Relaxed structures from a DFT study of these cases:
- the reaction Ti* + Hhfac(g) → Ti(hfac)* + H* (on O) at a top Ti atom (originally bonded to 5 O) on bare anatase TiO2(101)
- a top Ti atom (originally bonded to 5 O) carrying 1 hfac (the surface has 1 H on its O atoms) on bare anatase TiO2(101)

They can include metastable forms and reference structures, such as a clean host or a free molecule. Learned potentials proposed many of the starting structures, and made any amorphous part.

A slab (C5F6H2O130Ti64), relaxed in r2SCAN+rVV10 with the first 48 atoms held:
207
Lattice="12.7285 0 0 -3.7716 12.1569 0 0 0 32.5" pbc="T T F"
O 11.499 0.903 6
O 6.255 2.423 6
O 1.01 3.942 6
O 8.494 5.462 6
O 3.249 6.982 6
O -1.995 8.501 6
O 5.488 10.021 6
O 0.244 11.54 6
O 8.688 0.63 6.66
O 3.443 2.15 6.66
O 10.927 3.67 6.66
O 5.682 5.189 6.66
O 0.438 6.709 6.66
O 7.922 8.229 6.66
O 2.677 9.748 6.66
O -2.568 11.268 6.66
Ti 2.732 0.33 6.878
Ti 10.216 1.849 6.878
Ti 4.971 3.369 6.878
Ti -0.273 4.889 6.878
Ti 7.211 6.408 6.878
Ti 1.966 7.928 6.878
Ti 9.45 9.448 6.878
Ti 4.205 10.967 6.878
Ti 12.449 0.203 7.408
O 1.151 1.494 7.402
Ti 7.205 1.722 7.408
O 8.635 3.014 7.402
Ti 1.96 3.242 7.408
O 3.39 4.533 7.402
Ti 9.444 4.762 7.408
O -1.854 6.053 7.402
Ti 4.199 6.281 7.408
O 5.63 7.573 7.402
Ti -1.045 7.801 7.408
O 0.385 9.092 7.402
Ti 6.439 9.32 7.408
O 7.869 10.612 7.402
Ti 1.194 10.84 7.408
O 2.624 12.132 7.402
O 10.98 1.286 8.378
O 5.735 2.806 8.378
O 0.491 4.326 8.378
O 7.974 5.845 8.378
O 2.73 7.365 8.378
O -2.515 8.884 8.378
O 4.969 10.404 8.378
O -0.276 11.924 8.378
O 7.547 1.466 9.449
O 2.301 2.989 9.449
O 9.792 4.511 9.447
O 4.54 6.033 9.447
O 6.782 9.071 9.45
O -3.708 12.109 9.448
O -0.696 7.546 9.463
O 1.541 10.582 9.462
Ti 11.385 0.986 10.321
Ti 6.136 2.5 10.32
Ti 0.896 4.029 10.321
Ti 8.385 5.555 10.32
Ti 3.122 7.075 10.306
Ti -2.092 8.579 10.32
Ti 5.372 10.104 10.322
Ti 0.142 11.611 10.32
O 4.699 1.22 10.381
O -0.548 2.747 10.378
O 6.938 4.265 10.375
O 1.693 5.785 10.384
O 9.182 7.305 10.382
O 3.93 8.822 10.384
O -1.308 10.34 10.383
O 6.168 11.863 10.379
O 2.374 0.592 10.927
O 9.855 2.114 10.93
O 4.612 3.631 10.917
O -0.629 5.152 10.944
O 6.855 6.674 10.922
O 1.61 8.189 10.945
O 9.093 9.713 10.924
O 3.847 11.228 10.944
Ti 8.43 0.822 10.989
Ti 3.182 2.332 10.985
Ti 10.668 3.859 10.985
Ti 5.438 5.37 10.97
Ti 0.182 6.894 11.031
Ti 7.671 8.427 10.987
Ti 2.424 9.936 11.03
Ti -2.824 11.457 10.987
O 12.237 0.358 11.843
O 6.992 1.876 11.843
O 1.751 3.4 11.844
O 9.238 4.921 11.84
O 3.981 6.441 11.842
O 6.223 9.472 11.845
O -1.251 7.957 11.855
O 0.985 10.992 11.854
O 5.756 5.131 12.928
O 8.768 0.572 12.955
O 3.524 2.099 12.95
O 11.007 3.609 12.954
O 0.529 6.652 12.997
O 8.001 8.18 12.951
O 2.757 9.675 12.996
O -2.493 11.209 12.952
Ti 4.281 6.217 13.742
Ti 12.577 0.107 13.809
Ti 7.324 1.613 13.811
Ti 2.081 3.153 13.805
Ti 9.588 4.685 13.806
Ti -0.891 7.7 13.819
Ti 6.558 9.226 13.807
Ti 1.338 10.725 13.817
O 5.902 0.331 13.868
O 0.655 1.859 13.867
O 8.149 3.374 13.853
O 2.889 4.905 13.885
O 10.392 6.42 13.871
O 5.124 7.936 13.886
O -0.104 9.454 13.88
O 7.372 10.974 13.87
O 11.061 1.225 14.422
O 5.824 2.74 14.421
O 0.57 4.26 14.428
Ti 6.649 4.483 14.415
O 8.063 5.791 14.385
O -2.433 8.827 14.418
O 5.052 10.344 14.426
O -0.198 11.864 14.408
Ti 4.368 1.45 14.471
Ti -0.872 2.979 14.479
O 2.821 7.295 14.497
Ti 8.864 7.555 14.474
Ti -1.633 10.581 14.477
Ti 5.851 12.099 14.479
Ti 1.374 6.004 14.594
Ti 3.626 9.059 14.593
O 8.198 0.975 15.348
O 2.961 2.498 15.341
O 10.453 4.036 15.347
O 5.206 5.529 15.295
O 7.437 8.573 15.344
O -3.047 11.622 15.344
O -0.056 7.074 15.381
O 2.182 10.11 15.38
O 4.758 1.158 16.418
O -0.489 2.69 16.431
O 7.039 4.265 16.39
O 9.247 7.246 16.421
O -1.237 10.293 16.422
O 6.241 11.819 16.426
O 1.682 5.671 16.504
O 4.034 8.856 16.502
Ti 5.4 5.387 17.163
O 9.316 2.513 17.344
Ti 8.523 0.718 17.393
O 1.86 0.962 17.387
Ti 3.282 2.274 17.37
Ti 10.801 3.795 17.393
O 4.104 3.997 17.374
O -1.159 5.521 17.428
Ti 0.302 6.812 17.403
O 6.363 7.012 17.406
Ti 7.752 8.332 17.38
O 1.104 8.563 17.416
Ti 2.54 9.844 17.403
O 8.581 10.088 17.375
Ti -2.714 11.366 17.388
O 3.336 11.618 17.421
O 3.957 6.454 17.738
Ti 7.827 3.636 17.828
Ti 5.512 0.614 17.923
Ti 0.282 2.116 17.927
Ti 10.001 6.714 17.931
Ti -0.479 9.732 17.925
Ti 7.009 11.249 17.922
O 7.055 1.856 18.135
O 1.794 3.33 18.134
Ti 2.512 5.162 18.119
O -1.208 7.918 18.136
Ti 4.765 8.21 18.116
O 6.299 9.441 18.124
O 1.036 10.963 18.145
O 12.306 0.302 18.158
O 9.263 4.871 18.157
O 9.491 0.055 18.796
O 4.262 1.61 18.796
O 11.71 3.066 18.8
O 6.364 4.516 18.829
O 8.709 7.647 18.799
O -1.77 10.672 18.8
O 1.196 6.162 18.862
O 3.428 9.181 18.86
H 5.757 3.921 19.291
O 3.418 4.989 19.934
O 5.18 7.404 19.937
C 3.914 4.943 21.082
C 5.432 6.912 21.051
F 6.865 8.788 21.327
F 2.351 3.201 21.494
C 4.847 5.797 21.664
F 4.458 2.756 21.757
F 7.671 6.832 21.804
C 6.57 7.599 21.842
C 3.511 3.703 21.909
H 5.174 5.561 22.666
F 6.235 7.768 23.131
F 3.412 3.973 23.217

A slab (C5F6H2O130Ti64), relaxed in r2SCAN+rVV10 with the first 48 atoms held:
207
Lattice="12.7285 0 0 -3.7716 12.1569 0 0 0 32.5" pbc="T T F"
O 11.499 0.903 6
O 6.255 2.423 6
O 1.01 3.942 6
O 8.494 5.462 6
O 3.249 6.982 6
O -1.995 8.501 6
O 5.488 10.021 6
O 0.244 11.54 6
O 8.688 0.63 6.66
O 3.443 2.15 6.66
O 10.927 3.67 6.66
O 5.682 5.189 6.66
O 0.438 6.709 6.66
O 7.922 8.229 6.66
O 2.677 9.748 6.66
O -2.568 11.268 6.66
Ti 2.732 0.33 6.878
Ti 10.216 1.849 6.878
Ti 4.971 3.369 6.878
Ti -0.273 4.889 6.878
Ti 7.211 6.408 6.878
Ti 1.966 7.928 6.878
Ti 9.45 9.448 6.878
Ti 4.205 10.967 6.878
Ti 12.449 0.203 7.408
O 1.151 1.494 7.402
Ti 7.205 1.722 7.408
O 8.635 3.014 7.402
Ti 1.96 3.242 7.408
O 3.39 4.533 7.402
Ti 9.444 4.762 7.408
O -1.854 6.053 7.402
Ti 4.199 6.281 7.408
O 5.63 7.573 7.402
Ti -1.045 7.801 7.408
O 0.385 9.092 7.402
Ti 6.439 9.32 7.408
O 7.869 10.612 7.402
Ti 1.194 10.84 7.408
O 2.624 12.132 7.402
O 10.98 1.286 8.378
O 5.735 2.806 8.378
O 0.491 4.326 8.378
O 7.974 5.845 8.378
O 2.73 7.365 8.378
O -2.515 8.884 8.378
O 4.969 10.404 8.378
O -0.276 11.924 8.378
O 2.302 2.991 9.447
O 9.788 4.506 9.449
O 4.538 6.028 9.449
O -0.698 7.55 9.449
O 6.778 9.073 9.447
O -3.708 12.111 9.448
O 7.552 1.464 9.463
O 1.545 10.585 9.463
Ti 11.382 0.989 10.32
Ti 6.154 2.494 10.32
Ti 0.894 4.027 10.32
Ti 8.377 5.542 10.32
Ti 3.133 7.066 10.321
Ti -2.107 8.59 10.32
Ti 5.371 10.112 10.317
Ti 0.138 11.623 10.312
O 4.703 1.22 10.384
O -0.55 2.747 10.378
O 6.938 4.26 10.382
O 1.69 5.787 10.378
O 9.178 7.303 10.377
O 3.93 8.826 10.381
O -1.306 10.345 10.381
O 6.169 11.864 10.384
O 2.377 0.594 10.922
O 9.857 2.111 10.945
O 4.612 3.631 10.923
O -0.633 5.154 10.935
O 6.85 6.67 10.916
O 1.61 8.193 10.946
O 9.093 9.714 10.916
Ti 8.435 0.818 11.031
Ti 3.187 2.342 10.986
Ti 10.667 3.861 10.992
Ti 5.422 5.372 10.985
Ti 0.178 6.9 10.991
Ti 7.669 8.413 10.977
Ti 2.43 9.929 11.017
O 3.849 11.229 10.95
Ti -2.822 11.462 10.986
O 12.235 0.358 11.842
O 1.748 3.399 11.84
O 9.23 4.914 11.841
O 3.989 6.444 11.844
O -1.252 7.963 11.842
O 6.218 9.479 11.846
O 6.995 1.874 11.855
O 0.989 10.993 11.854
O 3.518 2.095 12.949
O 5.755 5.135 12.946
O 7.996 8.175 12.923
O -2.492 11.214 12.947
O 8.768 0.558 12.998
O 11.004 3.61 12.96
O 0.519 6.655 12.959
O 2.771 9.69 13.007
Ti 12.569 0.119 13.802
Ti 7.35 1.61 13.818
Ti 2.081 3.149 13.806
Ti 9.568 4.661 13.811
Ti 4.314 6.185 13.803
O 10.389 6.411 13.849
Ti -0.914 7.716 13.811
Ti 6.552 9.253 13.782
Ti 1.321 10.755 13.775
O 5.903 0.335 13.877
O 0.65 1.863 13.864
O 8.143 3.368 13.871
O 2.889 4.902 13.864
O 5.12 7.95 13.893
O -0.098 9.46 13.875
O 7.363 10.982 13.884
O 11.063 1.23 14.432
O 5.812 2.746 14.41
O 0.569 4.266 14.419
O 8.055 5.781 14.394
O 2.809 7.3 14.447
Ti 8.868 7.528 14.427
O -2.431 8.829 14.391
O -0.196 11.869 14.407
Ti 4.375 1.471 14.476
Ti -0.874 2.987 14.492
Ti 6.612 4.49 14.466
Ti 1.361 6.021 14.489
O 5.064 10.333 14.516
Ti -1.634 10.59 14.473
Ti 3.634 9.034 14.571
Ti 5.864 12.099 14.596
O 2.959 2.504 15.339
O 5.198 5.535 15.333
O 7.457 8.567 15.293
O -3.042 11.633 15.334
O 8.186 0.99 15.381
O 10.438 4.027 15.354
O -0.049 7.07 15.352
O 2.174 10.131 15.386
O 4.768 1.177 16.422
O -0.478 2.716 16.435
O 7.007 4.214 16.41
O 1.734 5.718 16.431
O 9.254 7.26 16.376
O -1.249 10.292 16.417
O 3.896 8.737 16.541
O 6.273 11.908 16.505
Ti 7.772 8.411 17.258
Ti 2.453 9.908 17.268
O 8.592 10.106 17.35
Ti 8.556 0.749 17.403
O 1.858 0.984 17.365
Ti 3.283 2.251 17.388
O 9.341 2.507 17.423
Ti 10.772 3.798 17.402
O 4.091 3.996 17.362
Ti 5.496 5.278 17.363
O -1.159 5.545 17.394
Ti 0.269 6.821 17.398
O 6.302 7.064 17.36
O 1.068 8.58 17.403
Ti -2.734 11.4 17.372
O 3.325 11.611 17.415
O 6.223 9.494 17.762
Ti 5.533 0.638 17.927
Ti 0.278 2.147 17.938
Ti 7.755 3.669 17.922
Ti 2.509 5.171 17.931
Ti 9.962 6.72 17.911
Ti -0.516 9.736 17.931
Ti 4.882 8.156 18.03
O 12.311 0.34 18.14
O 7.041 1.852 18.148
O 9.279 4.894 18.145
O 4.031 6.362 18.114
O 1.035 10.955 18.147
Ti 7.002 11.254 18.115
O 1.818 3.347 18.172
O -1.219 7.919 18.155
O 8.665 7.684 18.729
O 4.23 1.56 18.802
O 11.723 3.102 18.809
O 6.461 4.621 18.782
O 1.228 6.131 18.805
O -1.793 10.699 18.793
O 9.422 0.055 18.86
O 3.414 9.205 18.884
H 3.367 9.481 19.802
O 5.555 8.057 19.938
O 7.44 10.454 19.947
C 6.295 7.827 20.924
C 7.827 9.799 20.933
F 4.949 5.881 21.179
F -3.385 11.603 21.263
C 7.329 8.596 21.445
F 7.063 5.691 21.63
F -2.624 9.593 21.563
C 6.004 6.511 21.685
C 9.033 10.39 21.703
H 7.818 8.211 22.329
F 5.755 6.764 22.984
F 8.764 10.476 23.018

A slab (C5F6H2O130Ti64), relaxed in r2SCAN+rVV10 with the first 48 atoms held:
207
Lattice="12.7285 0 0 -3.7716 12.1569 0 0 0 32.5" pbc="T T F"
O 11.499 0.903 6
O 6.255 2.423 6
O 1.01 3.942 6
O 8.494 5.462 6
O 3.249 6.982 6
O -1.995 8.501 6
O 5.488 10.021 6
O 0.244 11.54 6
O 8.688 0.63 6.66
O 3.443 2.15 6.66
O 10.927 3.67 6.66
O 5.682 5.189 6.66
O 0.438 6.709 6.66
O 7.922 8.229 6.66
O 2.677 9.748 6.66
O -2.568 11.268 6.66
Ti 2.732 0.33 6.878
Ti 10.216 1.849 6.878
Ti 4.971 3.369 6.878
Ti -0.273 4.889 6.878
Ti 7.211 6.408 6.878
Ti 1.966 7.928 6.878
Ti 9.45 9.448 6.878
Ti 4.205 10.967 6.878
Ti 12.449 0.203 7.408
O 1.151 1.494 7.402
Ti 7.205 1.722 7.408
O 8.635 3.014 7.402
Ti 1.96 3.242 7.408
O 3.39 4.533 7.402
Ti 9.444 4.762 7.408
O -1.854 6.053 7.402
Ti 4.199 6.281 7.408
O 5.63 7.573 7.402
Ti -1.045 7.801 7.408
O 0.385 9.092 7.402
Ti 6.439 9.32 7.408
O 7.869 10.612 7.402
Ti 1.194 10.84 7.408
O 2.624 12.132 7.402
O 10.98 1.286 8.378
O 5.735 2.806 8.378
O 0.491 4.326 8.378
O 7.974 5.845 8.378
O 2.73 7.365 8.378
O -2.515 8.884 8.378
O 4.969 10.404 8.378
O -0.276 11.924 8.378
O 7.548 1.467 9.449
O 2.299 2.989 9.449
O 9.791 4.511 9.45
O 4.538 6.034 9.446
O 6.781 9.072 9.448
O -3.709 12.108 9.448
O -0.695 7.546 9.462
O 1.541 10.583 9.462
Ti 11.384 0.988 10.321
Ti 6.138 2.502 10.32
Ti 0.895 4.026 10.322
Ti 8.382 5.55 10.321
Ti 3.133 7.073 10.317
Ti -2.101 8.583 10.311
Ti 5.372 10.107 10.321
Ti 0.142 11.613 10.321
O 4.698 1.221 10.382
O -0.549 2.748 10.379
O 6.938 4.264 10.377
O 1.691 5.787 10.381
O 9.183 7.305 10.381
O 3.931 8.825 10.384
O -1.308 10.338 10.383
O 6.168 11.865 10.379
O 2.372 0.592 10.925
O 9.857 2.115 10.936
O 4.61 3.631 10.916
O -0.629 5.153 10.946
O 6.854 6.674 10.916
O 1.61 8.19 10.948
O 9.094 9.711 10.923
O 3.847 11.23 10.945
Ti 8.428 0.822 10.993
Ti 3.183 2.334 10.985
Ti 10.666 3.861 10.991
Ti 5.43 5.373 10.976
Ti 0.191 6.891 11.016
Ti 7.667 8.422 10.985
Ti 2.423 9.937 11.028
Ti -2.824 11.46 10.986
O 12.239 0.36 11.841
O 6.99 1.874 11.842
O 1.75 3.405 11.845
O 9.236 4.921 11.842
O 3.982 6.439 11.845
O 6.226 9.477 11.842
O -1.251 7.954 11.853
O 0.983 10.991 11.854
O 3.518 2.095 12.947
O 5.759 5.133 12.923
O 7.996 8.173 12.946
O 8.766 0.572 12.96
O 11.01 3.617 12.961
O 0.532 6.653 13.004
O 2.758 9.679 12.994
O -2.493 11.211 12.951
Ti 12.573 0.11 13.807
Ti 7.328 1.62 13.812
Ti 2.078 3.146 13.806
Ti 9.574 4.675 13.812
Ti 4.317 6.213 13.784
Ti -0.921 7.713 13.776
Ti 6.56 9.238 13.803
Ti 1.336 10.727 13.82
O 5.903 0.328 13.872
O 0.651 1.864 13.864
O 8.151 3.37 13.853
O 2.884 4.91 13.892
O 10.387 6.42 13.87
O 5.128 7.943 13.884
O -0.109 9.449 13.878
O 7.37 10.982 13.865
O 11.06 1.228 14.419
O 5.815 2.74 14.397
Ti 6.627 4.488 14.43
O 8.058 5.787 14.394
O -2.437 8.827 14.409
O 5.054 10.349 14.428
O -0.199 11.862 14.41
Ti 4.371 1.45 14.468
Ti -0.875 2.983 14.489
O 0.575 4.261 14.454
O 2.826 7.298 14.503
Ti 8.854 7.549 14.471
Ti -1.637 10.585 14.478
Ti 5.847 12.105 14.491
Ti 1.398 5.998 14.565
Ti 3.624 9.062 14.585
O 2.958 2.491 15.335
O 5.221 5.528 15.294
O 7.45 8.595 15.334
O -3.049 11.622 15.342
O 8.199 0.984 15.355
O 10.442 4.031 15.355
O -0.078 7.076 15.382
O 2.174 10.103 15.378
O 4.767 1.17 16.413
O -0.505 2.674 16.431
O 7.012 4.216 16.381
O 9.238 7.247 16.417
O -1.239 10.291 16.424
O 6.244 11.83 16.433
O 1.681 5.729 16.528
O 4.037 8.871 16.497
O 4.064 4.019 17.347
Ti 5.539 5.364 17.268
Ti 0.207 6.85 17.268
O 6.36 7.062 17.345
Ti 8.531 0.747 17.401
O 1.855 0.956 17.366
Ti 3.265 2.237 17.372
O 9.334 2.496 17.398
Ti 10.754 3.77 17.399
O -1.169 5.531 17.414
Ti 7.759 8.359 17.373
O 1.09 8.555 17.416
Ti 2.544 9.851 17.408
O 8.583 10.099 17.367
Ti -2.721 11.365 17.391
O 3.332 11.615 17.422
O 3.987 6.457 17.743
Ti 5.518 0.618 17.921
Ti 0.275 2.129 17.929
Ti 7.723 3.673 17.915
Ti 9.969 6.692 17.929
Ti -0.475 9.743 17.928
Ti 7.002 11.263 17.935
Ti 2.649 5.121 18.014
O 7.042 1.845 18.145
O 1.795 3.325 18.12
O -1.211 7.909 18.137
Ti 4.772 8.21 18.089
O 6.306 9.454 18.135
O 1.034 10.958 18.149
O 12.312 0.306 18.174
O 9.271 4.871 18.155
O 6.432 4.637 18.737
O 9.486 0.055 18.808
O 4.224 1.57 18.787
O 11.727 3.093 18.808
O 8.7 7.657 18.796
O -1.774 10.672 18.803
O 1.145 6.128 18.887
O 3.424 9.162 18.856
H 0.755 5.881 19.731
O 3.356 5.037 19.886
O 5.218 7.388 19.925
C 3.58 5.178 21.112
C 5.28 6.99 21.099
F 6.702 8.854 21.475
F 2.797 3.002 21.616
C 4.499 6.011 21.736
F 1.393 4.647 21.768
F 7.484 6.884 21.931
C 2.681 4.28 21.978
C 6.384 7.654 21.953
H 4.622 5.901 22.803
F 6.011 7.797 23.235
F 2.92 4.374 23.287

A slab (C5F6H2O130Ti64), relaxed in r2SCAN+rVV10 with the first 48 atoms held:
207
Lattice="12.7285 0 0 -3.7716 12.1569 0 0 0 32.5" pbc="T T F"
O 11.499 0.903 6
O 6.255 2.423 6
O 1.01 3.942 6
O 8.494 5.462 6
O 3.249 6.982 6
O -1.995 8.501 6
O 5.488 10.021 6
O 0.244 11.54 6
O 8.688 0.63 6.66
O 3.443 2.15 6.66
O 10.927 3.67 6.66
O 5.682 5.189 6.66
O 0.438 6.709 6.66
O 7.922 8.229 6.66
O 2.677 9.748 6.66
O -2.568 11.268 6.66
Ti 2.732 0.33 6.878
Ti 10.216 1.849 6.878
Ti 4.971 3.369 6.878
Ti -0.273 4.889 6.878
Ti 7.211 6.408 6.878
Ti 1.966 7.928 6.878
Ti 9.45 9.448 6.878
Ti 4.205 10.967 6.878
Ti 12.449 0.203 7.408
O 1.151 1.494 7.402
Ti 7.205 1.722 7.408
O 8.635 3.014 7.402
Ti 1.96 3.242 7.408
O 3.39 4.533 7.402
Ti 9.444 4.762 7.408
O -1.854 6.053 7.402
Ti 4.199 6.281 7.408
O 5.63 7.573 7.402
Ti -1.045 7.801 7.408
O 0.385 9.092 7.402
Ti 6.439 9.32 7.408
O 7.869 10.612 7.402
Ti 1.194 10.84 7.408
O 2.624 12.132 7.402
O 10.98 1.286 8.378
O 5.735 2.806 8.378
O 0.491 4.326 8.378
O 7.974 5.845 8.378
O 2.73 7.365 8.378
O -2.515 8.884 8.378
O 4.969 10.404 8.378
O -0.276 11.924 8.378
O 7.549 1.467 9.45
O 2.303 2.989 9.447
O 9.788 4.509 9.449
O 4.54 6.029 9.449
O -3.707 12.108 9.449
O -0.699 7.549 9.451
O 6.782 9.071 9.45
O 1.543 10.584 9.463
Ti 11.386 0.987 10.321
Ti 6.139 2.504 10.322
Ti 0.895 4.027 10.321
Ti 8.38 5.548 10.321
Ti 3.133 7.066 10.32
Ti -2.108 8.587 10.322
Ti 5.375 10.106 10.322
Ti 0.143 11.615 10.313
O 4.7 1.22 10.381
O -0.548 2.746 10.378
O 6.937 4.264 10.38
O 1.692 5.785 10.381
O 9.177 7.305 10.379
O 3.932 8.823 10.383
O -1.307 10.342 10.382
O 6.172 11.862 10.38
O 2.375 0.592 10.925
O 9.857 2.113 10.932
O 4.612 3.63 10.925
O -0.631 5.153 10.934
O 6.852 6.673 10.924
O 1.61 8.191 10.94
O 9.093 9.713 10.928
O 3.849 11.229 10.94
Ti 8.43 0.822 10.99
Ti 3.183 2.335 10.985
Ti 10.668 3.861 10.989
Ti 5.426 5.376 10.984
Ti 0.178 6.9 10.991
Ti 7.666 8.419 10.987
Ti 2.433 9.929 11.025
Ti -2.821 11.461 10.988
O 12.242 0.359 11.843
O 6.993 1.874 11.844
O 1.75 3.394 11.841
O 9.235 4.92 11.842
O 3.991 6.444 11.846
O -1.255 7.957 11.845
O 6.223 9.472 11.847
O 0.99 10.992 11.855
O 5.761 5.132 12.944
O 8.001 8.171 12.95
O 8.766 0.565 12.958
O 3.522 2.088 12.951
O 11.004 3.61 12.955
O 0.522 6.657 12.959
O 2.77 9.68 12.999
O -2.485 11.209 12.955
Ti 12.582 0.109 13.81
Ti 7.331 1.623 13.811
Ti 2.086 3.144 13.806
Ti 9.573 4.669 13.809
Ti 4.319 6.188 13.799
Ti -0.915 7.712 13.815
Ti 6.568 9.235 13.808
Ti 1.337 10.734 13.786
O 5.906 0.328 13.877
O 0.658 1.856 13.868
O 8.144 3.374 13.859
O 2.893 4.9 13.861
O 10.387 6.416 13.868
O 5.136 7.937 13.898
O -0.101 9.457 13.872
O 7.374 10.978 13.864
O 11.065 1.226 14.417
O 5.818 2.74 14.41
O 0.57 4.262 14.409
O 8.057 5.785 14.406
O -2.428 8.824 14.419
O -0.191 11.861 14.423
Ti 4.372 1.455 14.478
Ti -0.871 2.983 14.482
Ti 6.622 4.493 14.461
Ti 1.369 6.017 14.482
O 2.822 7.297 14.465
Ti 8.861 7.54 14.471
O 5.06 10.34 14.455
Ti -1.627 10.586 14.483
Ti 5.852 12.105 14.485
Ti 3.648 9.036 14.587
O 8.211 0.989 15.349
O 2.962 2.497 15.342
O 10.447 4.022 15.348
O 5.203 5.528 15.329
O 7.456 8.588 15.339
O -3.041 11.62 15.347
O -0.039 7.071 15.353
O 2.182 10.1 15.376
O 4.777 1.177 16.426
O -0.475 2.69 16.428
O 7.015 4.215 16.406
O 1.726 5.689 16.416
O 9.245 7.24 16.416
O -1.236 10.278 16.433
O 6.259 11.838 16.428
O 3.998 8.804 16.533
Ti 5.501 5.299 17.334
Ti 2.492 9.883 17.297
Ti 8.539 0.749 17.393
O 1.865 0.959 17.377
Ti 3.294 2.241 17.39
O 9.339 2.499 17.39
Ti 10.772 3.774 17.395
O 4.099 3.989 17.368
O -1.15 5.524 17.391
Ti 0.279 6.806 17.391
O 6.314 7.076 17.368
Ti 7.78 8.357 17.368
O 1.11 8.559 17.421
O 8.59 10.095 17.372
Ti -2.705 11.372 17.392
O 3.333 11.622 17.378
Ti 5.536 0.621 17.93
Ti 0.284 2.13 17.932
Ti 7.751 3.671 17.925
Ti 2.515 5.146 17.907
Ti 9.997 6.691 17.927
Ti -0.483 9.722 17.943
Ti 7.012 11.27 17.93
O 4.008 6.381 18.036
O -1.193 7.901 18.143
Ti 4.854 8.17 18.116
O 6.309 9.457 18.128
O 1.043 10.954 18.125
O 12.317 0.309 18.163
O 7.058 1.842 18.154
O 1.817 3.327 18.157
O 9.288 4.874 18.154
O 9.486 0.048 18.801
O 4.238 1.555 18.803
O 11.722 3.076 18.801
O 6.442 4.618 18.765
O 1.232 6.095 18.791
O 8.719 7.662 18.78
O -1.766 10.675 18.808
O 3.422 9.267 18.868
H 2.98 8.868 19.709
O 5.179 7.688 20.026
O 2.191 8.161 20.695
F 7.25 6.37 20.891
C 4.904 6.797 20.886
C 2.432 7.052 21.182
C 3.668 6.371 21.331
F 0.07 6.846 21.444
F 1.232 5.022 21.593
C 6.133 6.168 21.577
F 5.977 4.851 21.771
C 1.229 6.34 21.85
H 3.662 5.505 21.981
F 6.285 6.739 22.789
F 1.306 6.49 23.186
